Relaxed structures: I4/mmm TiAl3(001) on I4/mmm NbGa3(001)

1 cell of TiAl3(001) on 1 of NbGa3(001), with [010] along [100]; the film is strained by −1.0% and −1.0% in the plane and +0.4% along its normal. The learned potential PET-MAD placed the film on the substrate, for up to three pairs of terminations. DFT then relaxed up to 6 Å on each side of the interface, with the rest of the substrate held and the rest of the film rigid, and the same atoms of each slab alone.

The interface (9 Al, 9 Ga, 3 Nb and 3 Ti atoms), relaxed in r2SCAN+rVV10:
24
Lattice="3.7789 0 0 0 3.7789 0 0 0 38.4" pbc="T T F"
Ga 1.885 0.005 7.282
Ga 0.001 1.897 7.294
Ga 1.895 1.889 9.454
Nb 0.003 3.777 9.616
Ga 1.891 0.002 11.715
Ga 0.003 1.89 11.715
Nb 1.891 1.889 13.913
Ga 0.002 3.778 13.882
Ga 0.001 1.889 16.082
Ga 1.891 3.778 16.082
Nb 0.001 3.778 18.239
Ga 1.89 1.889 18.397
Al 0 1.889 20.456
Al 1.89 3.778 20.456
Ti 1.889 1.889 22.572
Al 0 3.778 22.617
Al 0 1.889 24.718
Al 1.889 3.778 24.718
Ti 0 3.778 26.842
Al 1.888 1.889 26.904
Al 1.888 0 29.048
Al 3.777 1.889 29.047
Ti 1.887 1.886 31.109
Al 3.777 3.776 31.204

The strained slab of I4/mmm TiAl3(001) alone (9 Al and 3 Ti atoms), relaxed in r2SCAN+rVV10:
12
Lattice="3.7789 0 0 0 3.7789 0 0 0 24" pbc="T T F"
Al 3.777 1.888 6.681
Al 1.889 3.777 6.681
Ti 1.888 1.888 8.691
Al 3.777 3.777 8.782
Al 3.777 1.887 10.855
Al 1.888 3.777 10.855
Al 1.887 1.887 13.036
Ti 3.778 3.776 12.974
Al 3.776 1.887 15.18
Al 1.887 3.777 15.181
Ti 1.885 1.885 17.241
Al 3.775 3.774 17.337

The interface (9 Al, 9 Ga, 3 Nb and 3 Ti atoms), relaxed in r2SCAN+rVV10:
24
Lattice="3.7789 0 0 0 3.7789 0 0 0 38.4" pbc="T T F"
Ga 1.885 0.005 7.276
Ga 0.001 1.897 7.289
Ga 1.895 1.889 9.448
Nb 0.003 3.777 9.61
Ga 1.891 0.002 11.709
Ga 0.003 1.89 11.709
Nb 1.892 1.887 13.897
Ga 0.002 3.777 13.928
Ga 0.002 1.885 16.117
Ga 1.892 3.775 16.097
Nb 0.002 3.773 18.248
Ga 1.891 1.884 18.616
Al 1.891 3.772 20.482
Ti 0.002 1.883 20.6
Al 1.891 1.882 22.716
Al 0.001 3.771 22.737
Al 0.001 1.881 24.864
Ti 1.891 3.771 24.896
Al 1.891 1.882 27.036
Al 0 3.77 27.036
Al 1.891 3.771 29.135
Ti 0.003 1.88 29.188
Al 1.889 1.883 31.246
Al 0.001 3.772 31.245

The strained slab of I4/mmm TiAl3(001) alone (9 Al and 3 Ti atoms), relaxed in r2SCAN+rVV10:
12
Lattice="3.7789 0 0 0 3.7789 0 0 0 24" pbc="T T F"
Al 1.888 3.764 6.63
Ti 3.777 1.874 6.743
Al 1.888 1.874 8.819
Al 3.777 3.764 8.819
Al 3.778 1.874 10.962
Ti 1.888 3.764 11.001
Al 1.889 1.875 13.127
Al 3.777 3.764 13.127
Al 1.889 3.764 15.226
Ti 0.001 1.874 15.279
Al 1.887 1.877 17.337
Al 3.778 3.766 17.336

The interface (9 Al, 9 Ga, 3 Nb and 3 Ti atoms), relaxed in r2SCAN+rVV10:
24
Lattice="3.7789 0 0 0 3.7789 0 0 0 38.4" pbc="T T F"
Ga 0.009 3.773 7.239
Nb 1.894 1.888 7.713
Ga 0.004 1.89 9.748
Ga 1.894 3.778 9.748
Ga 1.893 1.888 11.863
Nb 0.002 3.778 12.002
Ga 0.003 1.888 14.136
Ga 1.892 3.778 14.137
Nb 1.893 1.888 16.337
Ga 0.003 3.777 16.36
Ga 0.003 1.888 18.547
Ga 1.893 3.777 18.547
Ti 0.004 3.777 20.646
Al 1.893 1.887 20.737
Al 0.004 1.887 22.8
Al 1.893 3.776 22.8
Ti 1.894 1.887 24.94
Al 0.004 3.776 24.944
Al 0.003 1.887 27.088
Al 1.894 3.777 27.088
Al 1.894 1.887 29.187
Ti 0.006 3.776 29.24
Al 0.004 1.888 31.298
Al 1.892 3.779 31.298
